Relaxed structures: InOBr on SnS2

In the stack, the two sheets are strained by up to about 3% to share a cell.

The stack (Br12In12O12S16Sn8), relaxed in r2SCAN+rVV10:
60
Lattice="7.2892 0 0 -3.6446 12.425 0 0 0 26.2921" pbc="T T F"
S -0.002 2.073 6.983
S 3.643 2.073 6.983
S 1.823 5.177 6.984
S 5.468 5.177 6.984
S -0.001 8.287 6.986
S 3.644 8.287 6.986
S -1.822 11.389 6.987
S 1.823 11.389 6.987
Sn -0.001 0.001 8.466
Sn 3.644 0.001 8.466
Sn 1.822 3.107 8.465
Sn 5.467 3.107 8.465
Sn -0.001 6.212 8.465
Sn 3.644 6.212 8.465
Sn -1.822 9.319 8.47
Sn 1.822 9.319 8.47
S 1.817 1.039 9.943
S 5.462 1.039 9.943
S 0.003 4.14 9.949
S 3.648 4.14 9.949
S -1.827 7.241 9.947
S 1.818 7.241 9.947
S 0 10.354 9.958
S 3.645 10.354 9.958
Br 2.137 0.163 13.41
Br 5.782 0.163 13.41
Br 2.126 4.313 13.398
Br 5.77 4.313 13.398
Br -1.508 8.459 13.405
Br 2.136 8.459 13.405
In 0.312 0.169 15.366
In 3.956 0.169 15.366
In 0.31 4.312 15.363
In 3.955 4.312 15.363
In 0.311 8.453 15.364
In 3.955 8.453 15.364
O 0.31 2.241 16.002
O 3.955 2.241 16.002
O 0.31 6.383 16.003
O 3.955 6.383 16.003
O 0.31 10.523 16.004
O 3.955 10.523 16.004
O 2.132 0.17 16.674
O 5.777 0.17 16.674
O 2.133 4.311 16.673
O 5.777 4.311 16.673
O -1.512 8.453 16.674
O 2.133 8.453 16.674
In 2.133 2.24 17.313
In 5.778 2.24 17.313
In -1.511 6.383 17.313
In 2.133 6.383 17.313
In -1.513 10.525 17.313
In 2.132 10.525 17.313
Br 0.311 2.241 19.271
Br 3.956 2.241 19.271
Br 0.31 6.383 19.271
Br 3.955 6.383 19.271
Br 0.31 10.525 19.272
Br 3.954 10.525 19.272
